Relaxed structures from a DFT study of one Sc atom on free-standing monolayer 1H-WS2 with two S vacancies, one in each face and as close as they can be

They can include metastable forms and reference structures, such as a clean host or a free molecule. Learned potentials proposed many of the starting structures, and made any amorphous part.

A slab (S52ScW27, net moment 1 μB), relaxed in r2SCAN+rVV10:
80
Lattice="14.2655 8.2362 0 -14.2655 8.2362 0 0 0 17" pbc="T T F"
S -1.551 2.718 6.643
S 1.548 2.715 6.645
S -11.113 8.228 6.631
S 11.109 8.228 6.63
S -4.75 2.761 6.673
S 4.747 2.761 6.675
S -9.514 5.507 6.677
S -6.334 5.508 6.684
S -3.162 5.487 6.686
S -0.001 5.49 6.684
S 3.159 5.485 6.686
S 6.332 5.507 6.684
S 9.512 5.507 6.677
S -7.928 8.254 6.679
S -4.745 8.255 6.692
S -1.582 8.257 6.694
S 1.579 8.257 6.694
S 4.742 8.254 6.692
S 7.925 8.254 6.679
S -6.337 10.997 6.686
S -3.149 11.024 6.69
S -0.001 11.025 6.693
S 3.147 11.024 6.69
S 6.335 10.997 6.686
S -1.538 13.833 6.676
S 1.537 13.832 6.675
W -3.155 3.638 8.233
W -0.002 3.623 8.214
W 3.152 3.637 8.234
W -6.337 3.674 8.244
W 6.335 3.674 8.244
W -11.113 6.447 8.222
W -7.928 6.424 8.241
W -4.745 6.415 8.249
W -1.582 6.41 8.248
W 1.58 6.41 8.248
W 4.743 6.414 8.25
W 7.926 6.424 8.241
W 11.112 6.448 8.222
W -12.737 9.075 8.16
W 12.734 9.079 8.157
W -9.531 9.168 8.228
W -6.343 9.166 8.248
W 6.34 9.166 8.248
W 9.529 9.168 8.228
W -4.749 11.922 8.246
W 4.747 11.921 8.245
W -1.566 11.965 8.248
W 1.564 11.964 8.247
W 0.001 14.866 8.239
W -3.162 9.183 8.253
W -0.001 9.182 8.255
W 3.159 9.183 8.253
S -1.539 2.639 9.793
S 1.535 2.637 9.795
S -4.746 2.75 9.796
S 4.743 2.75 9.797
S -9.526 5.521 9.795
S -6.34 5.506 9.806
S -3.158 5.474 9.803
S -0.001 5.464 9.791
S 3.156 5.474 9.804
S 6.338 5.506 9.806
S 9.524 5.522 9.795
S -11.185 8.261 9.78
S -7.945 8.255 9.801
S -4.75 8.254 9.809
S -1.582 8.251 9.812
S 1.58 8.251 9.812
S 4.747 8.253 9.809
S 7.943 8.255 9.801
S 11.183 8.263 9.779
S -6.34 11 9.807
S -3.152 11.03 9.809
S -0.001 11.031 9.809
S 3.15 11.03 9.809
S 6.337 11 9.806
S -1.531 13.865 9.799
S 1.53 13.864 9.8
Sc -0.007 0.382 10.37

A slab (S52ScW27, net moment 1 μB), relaxed in r2SCAN+rVV10:
80
Lattice="14.2655 8.2362 0 -14.2655 8.2362 0 0 0 17" pbc="T T F"
S -1.574 3.055 6.758
S 10.873 8.09 6.787
S -4.785 2.789 6.975
S -3.2 5.571 7.029
S 0.017 5.571 7.021
S 4.724 8.231 7.048
S 7.849 8.227 6.998
S 6.317 10.999 7.038
S -4.791 13.677 7.035
S -1.534 13.787 7.027
S 1.658 13.752 7.004
S 1.561 2.631 7.062
S -9.513 5.518 7.083
S -6.355 5.534 7.06
S 3.151 5.471 7.055
S 6.313 5.472 7.054
S -11.197 8.23 7.115
S -7.957 8.251 7.092
S -4.768 8.277 7.086
S -1.6 8.28 7.067
S 1.574 8.264 7.058
S -9.528 10.96 7.078
S -6.354 10.977 7.084
S -3.148 11.015 7.086
S -0.013 11.006 7.065
S 3.174 10.99 7.053
Sc -1.608 0.994 7.937
W -3.169 3.677 8.512
W 0.034 3.686 8.517
W 11.081 6.396 8.539
W 9.474 9.171 8.491
W 3.141 3.631 8.619
W -6.343 3.675 8.585
W 6.321 3.659 8.637
W -7.932 6.421 8.645
W -4.762 6.433 8.628
W -1.591 6.43 8.603
W 1.579 6.426 8.613
W 4.736 6.401 8.615
W 7.911 6.409 8.591
W -3.172 9.184 8.648
W -0.006 9.174 8.631
W 3.162 9.162 8.621
W 6.317 9.155 8.594
W -4.76 11.905 8.638
W 1.589 11.906 8.607
W 4.753 11.906 8.622
W -1.559 11.958 8.634
W 0.088 14.66 8.58
W -12.798 9.075 8.724
W -9.552 9.147 8.654
W -6.36 9.162 8.656
W 3.155 14.648 8.65
S -1.522 2.58 9.963
S 11.112 8.27 10.021
S -4.726 2.74 10.09
S -3.16 5.456 10.144
S -0.011 5.476 10.141
W 13.531 8.183 10.107
S 7.941 8.261 10.122
S 1.515 2.726 10.179
S 4.724 2.75 10.197
S -6.334 5.483 10.183
S 3.149 5.477 10.176
S 6.334 5.507 10.177
S 9.514 5.524 10.154
S -11.175 8.24 10.242
S -7.952 8.243 10.218
S -1.586 8.244 10.193
S 1.579 8.247 10.188
S 4.75 8.236 10.174
S -4.756 8.251 10.208
S -6.352 11 10.209
S -3.147 11.032 10.202
S 0.006 11.011 10.186
S 3.168 10.991 10.183
S 6.352 10.983 10.163
S 1.565 13.735 10.186
S 4.756 13.724 10.203
S -1.556 13.901 10.227

A slab (S52ScW27, net moment 1 μB), relaxed in r2SCAN+rVV10:
80
Lattice="14.2655 8.2362 0 -14.2655 8.2362 0 0 0 17" pbc="T T F"
S -1.558 2.748 6.629
S 11.143 8.229 6.64
S -1.56 13.789 6.648
S 1.595 13.759 6.634
S -4.754 2.745 6.672
S 1.53 2.659 6.677
S 4.731 2.735 6.693
S -9.512 5.495 6.677
S -6.342 5.498 6.685
S -3.172 5.493 6.679
S 0 5.49 6.678
S 3.156 5.46 6.691
S 6.336 5.487 6.694
S 9.524 5.502 6.685
S -11.194 8.234 6.675
S -7.958 8.245 6.69
S -4.763 8.249 6.693
S -1.59 8.246 6.686
S 1.585 8.236 6.688
S 4.755 8.227 6.692
S 7.944 8.24 6.685
S -6.347 10.986 6.694
S -3.156 11.006 6.688
S -0.004 10.992 6.677
S 3.166 10.985 6.68
S 6.341 10.978 6.683
W -1.491 0.913 8.152
W -3.163 3.646 8.227
W -0.015 3.633 8.222
W 3.134 3.618 8.248
W -6.338 3.661 8.243
W -7.936 6.411 8.245
W -4.754 6.409 8.248
W -1.587 6.406 8.242
W 1.58 6.397 8.247
W 7.936 6.411 8.247
W 11.139 6.438 8.214
W -12.854 9.04 8.24
W -9.564 9.146 8.248
W 6.35 9.148 8.249
W -0.001 9.16 8.246
W 3.169 9.156 8.249
W 9.548 9.16 8.231
W -4.747 11.91 8.249
W -1.56 11.937 8.237
W 1.574 11.917 8.231
W 4.751 11.9 8.241
W 3.142 14.647 8.224
W 0.056 14.747 8.167
W 6.327 3.656 8.255
W 4.744 6.392 8.254
W -6.358 9.155 8.254
W -3.169 9.169 8.251
S 1.506 2.635 9.8
S -4.743 2.745 9.795
S -1.552 2.663 9.778
S 4.726 2.732 9.81
S -6.344 5.494 9.806
S -3.164 5.475 9.8
S -0.007 5.471 9.795
S 3.15 5.459 9.81
S 6.342 5.491 9.812
S 9.545 5.516 9.792
S -11.223 8.225 9.801
S -7.962 8.24 9.81
S -4.76 8.244 9.809
S -1.586 8.24 9.808
S 1.582 8.236 9.808
S 4.755 8.232 9.809
S 7.957 8.244 9.802
S 11.219 8.261 9.792
S -6.342 10.989 9.813
S -3.149 11.014 9.805
S 0.004 11.001 9.799
S 3.158 10.999 9.802
S 6.34 10.983 9.805
S 4.737 13.734 9.796
S -1.502 13.839 9.798
S 1.535 13.802 9.783
Sc 13.934 8.08 10.371
